Relaxed structures from a DFT study of the (11-23)[1-100] symmetric tilt grain boundary in AlB2-type TiB2

They can include metastable forms and reference structures, such as a clean host or a free molecule. Learned potentials proposed many of the starting structures, and made any amorphous part.

One form of the boundary (56 B and 28 Ti atoms), relaxed in r2SCAN:
84
Lattice="5.2391 0 0 -2.6195 5.5649 0 0 0 25.0777" pbc="T T T"
B 1.746 1.234 0.262
B 3.493 1.234 0.262
Ti 0 4.634 0.71
B -0.873 2.47 1.134
B 0.873 2.47 1.134
Ti 0 0.293 1.566
B 1.745 3.696 2.019
B 3.494 3.696 2.019
Ti 2.62 1.54 2.45
B -0.863 4.929 2.896
B 0.863 4.929 2.896
Ti 0 2.774 3.358
B 0.893 0.597 3.714
B 4.346 0.597 3.714
Ti 2.62 4.029 4.175
B 1.742 1.857 4.65
B 3.497 1.857 4.65
Ti 0 5.286 5.283
Ti 0 0.932 5.646
B -0.893 3.065 5.637
B 0.893 3.065 5.637
B 1.75 1.828 6.626
B 3.489 1.828 6.626
Ti 2.62 4.027 7.126
B 0.896 0.594 7.585
B 4.343 0.594 7.585
Ti 0 2.778 7.934
B -0.865 4.932 8.424
B 0.865 4.932 8.424
Ti 2.62 1.55 8.865
B 1.745 3.7 9.286
B 3.494 3.7 9.286
Ti 0 0.292 9.738
B -0.874 2.469 10.168
B 0.874 2.469 10.168
Ti 0 4.631 10.601
B 1.745 1.231 11.045
B 3.494 1.231 11.045
Ti 2.62 3.39 11.489
B -1.745 5.564 11.924
B 1.745 5.564 11.924
Ti 0 2.166 12.354
B -0.874 4.331 12.801
B 0.874 4.331 12.801
Ti 2.62 0.93 13.248
B 1.747 3.095 13.673
B 3.492 3.095 13.673
Ti 2.62 5.272 14.105
B -0.875 1.869 14.558
B 0.875 1.869 14.558
Ti 0 4.025 14.989
B 1.757 0.636 15.435
B 3.482 0.636 15.435
Ti 2.62 2.791 15.897
B -1.727 4.968 16.253
B 1.727 4.968 16.253
Ti 0 1.535 16.714
B -0.877 3.708 17.189
B 0.877 3.708 17.189
Ti 2.62 0.279 17.822
B 1.726 2.5 18.175
B 3.513 2.5 18.175
Ti 2.62 4.633 18.185
B -0.87 3.737 19.164
B 0.87 3.737 19.164
Ti 0 1.538 19.665
B -1.724 4.971 20.124
B 1.724 4.971 20.124
Ti 2.62 2.787 20.473
B 1.754 0.633 20.962
B 3.485 0.633 20.962
Ti 0 4.015 21.404
B -0.875 1.865 21.825
B 0.875 1.865 21.825
Ti 2.62 5.273 22.276
B 1.746 3.095 22.707
B 3.493 3.095 22.707
Ti 2.62 0.933 23.14
B -0.874 4.334 23.584
B 0.874 4.334 23.584
Ti 0 2.175 24.028
B 0.875 0.001 24.463
B 4.364 0.001 24.463
Ti 2.62 3.398 24.893

One form of the boundary (108 B and 54 Ti atoms), relaxed in r2SCAN:
162
Lattice="7.8586 5.5649 0 -2.6195 5.5649 0 0 0 24.4836" pbc="T T T"
Ti 2.703 4.642 0.349
Ti 5.314 10.203 0.337
B 1.827 2.476 0.775
B 0.954 8.037 0.787
B 4.443 8.039 0.78
B 6.191 8.042 0.771
Ti 0.081 5.869 1.215
Ti 5.317 5.867 1.225
B -0.799 3.716 1.643
B 0.958 3.714 1.656
B 4.44 3.71 1.664
B 3.575 9.275 1.659
Ti 0.088 1.547 2.09
Ti 2.692 7.105 2.129
B -1.671 4.952 2.539
B 4.459 10.508 2.542
B 1.831 4.949 2.559
B 3.569 4.945 2.561
Ti 2.686 2.779 2.964
Ti 5.312 8.344 2.964
B -0.782 6.165 3.405
B 0.939 6.159 3.422
B 4.466 6.166 3.431
B 6.238 6.172 3.406
Ti 0.055 4.024 3.756
Ti 5.309 4.029 3.786
B 0.962 1.846 4.244
B -0.772 1.906 4.214
B 1.776 7.408 4.278
B 3.587 7.415 4.257
Ti -2.458 5.279 4.969
B 1.745 3.093 5.15
B 6.159 8.684 5.121
B 3.523 3.089 5.151
Ti 2.632 5.317 5.19
B 4.396 8.645 5.177
Ti 5.558 6.561 5.519
B 0.937 1.787 5.985
B 1.673 7.396 6.062
B 3.479 7.434 6.097
Ti -0.059 3.954 6.525
Ti 5.166 4.004 6.557
B -0.913 6.113 6.855
B 0.813 6.135 6.871
B 4.15 6.148 7.004
Ti 2.551 2.748 7.33
Ti 5.13 8.44 7.393
B -1.825 4.945 7.723
B 6.93 4.965 7.73
B 1.657 4.913 7.755
B 3.376 4.913 7.801
Ti -0.045 1.516 8.183
Ti 2.521 7.102 8.215
B -0.949 3.686 8.623
B 0.798 3.688 8.647
B 3.416 9.296 8.647
B 4.281 3.701 8.66
Ti 5.169 5.87 9.049
Ti -0.079 5.85 9.074
B 1.668 2.453 9.513
B 3.412 2.459 9.531
B 4.281 8.033 9.527
B 6.036 8.015 9.495
Ti 5.162 10.19 9.945
Ti 2.538 4.623 9.964
B 0.792 1.22 10.381
B 1.664 6.789 10.407
B 3.412 6.793 10.394
B 6.908 6.793 10.384
Ti -0.079 3.387 10.833
Ti 2.537 8.963 10.839
B -0.952 5.556 11.267
B 0.791 5.555 11.274
B 4.285 5.559 11.269
B 6.031 5.561 11.257
Ti 2.539 2.158 11.711
Ti 5.161 7.725 11.698
B -1.826 4.325 12.14
B 4.286 9.89 12.139
B 1.667 4.326 12.155
B 3.413 4.326 12.152
Ti -0.075 0.926 12.578
Ti 2.536 6.488 12.59
B -0.952 3.088 13.013
B 0.796 3.091 13.022
B 4.285 3.092 13.029
B 3.412 8.654 13.016
Ti -0.078 5.263 13.467
Ti 5.158 5.261 13.457
B 1.664 1.855 13.901
B 0.799 7.42 13.906
B 4.281 7.416 13.898
B 6.038 7.414 13.884
Ti 5.151 9.583 14.331
Ti 2.547 4.025 14.37
B 0.78 0.622 14.784
B 1.67 6.185 14.803
B 3.408 6.18 14.801
B 6.91 6.178 14.781
Ti -0.073 2.786 15.205
Ti 2.553 8.351 15.206
B -0.998 4.958 15.648
B 6.021 4.965 15.646
B 0.773 4.964 15.672
B 4.3 4.971 15.663
Ti -0.07 7.101 16.027
Ti 5.184 7.106 15.998
B 1.652 3.715 16.499
B 3.463 3.722 16.519
B 6.011 9.223 16.456
B 4.277 9.284 16.486
Ti 7.697 5.851 17.211
B -0.92 2.446 17.363
B 0.844 2.485 17.418
Ti 2.607 5.813 17.431
B 1.716 8.041 17.393
B 3.494 8.036 17.391
Ti -0.319 4.569 17.761
B 4.303 9.343 18.226
B 1.76 3.696 18.339
B 3.566 3.733 18.304
Ti 0.073 7.126 18.798
Ti 5.298 7.176 18.766
B 4.426 4.995 19.112
B 6.152 5.017 19.097
B 1.089 4.981 19.245
Ti 0.109 2.69 19.635
Ti 2.688 8.382 19.571
B -1.691 6.165 19.971
B 1.863 6.216 20.043
B 3.582 6.217 19.997
B 7.064 6.185 19.965
Ti 5.284 9.614 20.424
Ti 2.718 4.028 20.457
B 1.823 1.834 20.888
B 0.958 7.429 20.901
B 4.441 7.441 20.889
B 6.188 7.444 20.865
Ti 0.07 5.26 21.291
Ti 5.318 5.28 21.316
B -0.797 3.114 21.737
B 0.958 3.097 21.769
B 1.827 8.671 21.773
B 3.571 8.677 21.755
Ti 0.077 0.94 22.186
Ti 2.701 6.506 22.206
B -1.669 4.337 22.626
B 1.827 4.337 22.636
B 3.575 4.341 22.649
B 4.447 9.91 22.623
Ti 2.702 2.167 23.081
Ti 5.318 7.743 23.075
B -0.792 5.569 23.499
B 0.954 5.571 23.511
B 4.448 5.575 23.516
B 6.191 5.573 23.509
Ti 0.078 3.405 23.94
Ti 2.7 8.972 23.952
B 0.954 1.24 24.381
B 1.827 6.804 24.394
B 3.572 6.804 24.397
B 7.065 6.805 24.382

One form of the boundary (56 B and 28 Ti atoms), relaxed in r2SCAN:
84
Lattice="5.2391 0 0 -2.6195 5.5649 0 0 0 25.291" pbc="T T T"
Ti 0 0.617 0.156
B -1.747 4.014 0.6
B 1.747 4.014 0.6
Ti 2.62 1.852 1.039
B -0.871 5.242 1.476
B 0.871 5.242 1.476
Ti 0 3.088 1.938
B 0.882 0.916 2.323
B 4.357 0.916 2.323
Ti 2.62 4.313 2.827
B 1.749 2.161 3.229
B 3.491 2.161 3.229
Ti 0 5.561 3.673
B -0.859 3.367 4.2
B 0.859 3.367 4.2
Ti 0 1.176 4.367
B -1.734 4.611 5.113
B 1.734 4.611 5.113
Ti 2.62 2.457 5.388
B 1.31 0.467 6.046
B 3.929 0.467 6.046
Ti 0 2.457 6.703
B -0.886 4.611 6.979
B 0.886 4.611 6.979
Ti 2.62 1.176 7.725
B 1.76 3.367 7.891
B 3.479 3.367 7.891
Ti 2.62 5.561 8.418
B -0.871 2.161 8.862
B 0.871 2.161 8.862
Ti 0 4.313 9.265
B 1.737 0.916 9.769
B 3.502 0.916 9.769
Ti 2.62 3.088 10.153
B -1.748 5.242 10.616
B 1.748 5.242 10.616
Ti 0 1.852 11.053
B -0.873 4.014 11.491
B 0.873 4.014 11.491
Ti 2.62 0.617 11.935
B 1.746 2.782 12.369
B 3.493 2.782 12.369
Ti 2.62 4.948 12.802
B 0.873 1.551 13.246
B 4.366 1.551 13.246
Ti 0 3.713 13.684
B 1.748 0.323 14.121
B 3.491 0.323 14.121
Ti 2.62 2.477 14.584
B -1.737 4.649 14.969
B 1.737 4.649 14.969
Ti 0 1.252 15.472
B -0.871 3.404 15.875
B 0.871 3.404 15.875
Ti 2.62 0.003 16.319
B 1.76 2.198 16.846
B 3.479 2.198 16.846
Ti 2.62 4.388 17.012
B 0.886 0.954 17.758
B 4.354 0.954 17.758
Ti 0 3.108 18.034
B -1.31 5.098 18.691
B 1.31 5.098 18.691
Ti 2.62 3.108 19.349
B 1.734 0.954 19.625
B 3.505 0.954 19.625
Ti 0 4.388 20.37
B -0.859 2.198 20.537
B 0.859 2.198 20.537
Ti 0 0.003 21.064
B 1.749 3.404 21.508
B 3.491 3.404 21.508
Ti 2.62 1.252 21.91
B -0.882 4.649 22.414
B 0.882 4.649 22.414
Ti 0 2.477 22.799
B 0.871 0.323 23.261
B 4.368 0.323 23.261
Ti 2.62 3.713 23.698
B 1.747 1.551 24.137
B 3.492 1.551 24.137
Ti 0 4.948 24.581
B -0.874 2.782 25.014
B 0.874 2.782 25.014

The cleaved cell (56 B and 28 Ti atoms), relaxed in r2SCAN:
84
Lattice="5.2391 0 0 -2.6195 5.5649 0 0 0 38.0777" pbc="T T F"
B 1.798 1.94 7.016
B 3.444 1.94 7.016
Ti 2.621 3.951 7.306
B 0.875 0.645 7.717
B 4.368 0.645 7.717
Ti 0.002 2.739 8.113
B -0.873 4.918 8.506
B 0.876 4.918 8.506
Ti 2.621 1.491 9.081
B -1.742 3.705 9.45
B 1.746 3.705 9.45
Ti 0.002 0.293 9.893
B -0.87 2.46 10.326
B 0.874 2.46 10.326
Ti 0.002 4.622 10.765
B 1.746 1.226 11.217
B 3.496 1.226 11.217
Ti 2.621 3.392 11.66
B -1.744 5.559 12.089
B 1.748 5.559 12.089
Ti 0.002 2.166 12.519
B -0.872 4.327 12.966
B 0.875 4.327 12.966
Ti 2.621 0.927 13.411
B 1.749 3.092 13.841
B 3.494 3.092 13.841
Ti 2.621 5.269 14.269
B -0.873 1.865 14.726
B 0.876 1.865 14.726
Ti 0.002 4.024 15.158
B 1.758 0.635 15.601
B 3.484 0.635 15.601
Ti 2.621 2.788 16.066
B -1.725 4.967 16.419
B 1.728 4.967 16.419
Ti 0.002 1.536 16.882
B -0.875 3.708 17.355
B 0.879 3.708 17.355
Ti 2.621 0.276 18.006
B 1.728 2.501 18.343
B 3.514 2.501 18.343
Ti 2.621 4.633 18.351
B -0.868 3.74 19.329
B 0.871 3.74 19.329
Ti 0.002 1.541 19.83
B -1.723 4.974 20.288
B 1.726 4.974 20.288
Ti 2.621 2.79 20.639
B 1.756 0.636 21.127
B 3.486 0.636 21.127
Ti 0.002 4.019 21.565
B -0.872 1.868 21.99
B 0.876 1.868 21.99
Ti 2.621 5.276 22.443
B 1.748 3.097 22.873
B 3.495 3.097 22.873
Ti 2.621 0.936 23.305
B -0.873 4.338 23.748
B 0.876 4.338 23.748
Ti 0.002 2.175 24.188
B 0.876 0.003 24.63
B 4.367 0.003 24.63
Ti 2.621 3.404 25.066
B 1.748 1.235 25.506
B 3.494 1.235 25.506
Ti 0.002 4.638 25.946
B -0.873 2.467 26.375
B 0.877 2.467 26.375
Ti 0.002 0.296 26.823
B 1.75 3.693 27.263
B 3.493 3.693 27.263
Ti 2.621 1.538 27.718
B -0.872 4.932 28.129
B 0.876 4.932 28.129
Ti 0.002 2.748 28.536
B 0.877 0.594 29.031
B 4.365 0.594 29.031
Ti 2.621 3.997 29.466
B 1.75 1.838 30.003
B 3.492 1.838 30.003
Ti 0.002 5.183 30.221
B -0.822 3.104 30.692
B 0.826 3.104 30.692
Ti 0.002 0.991 31.062
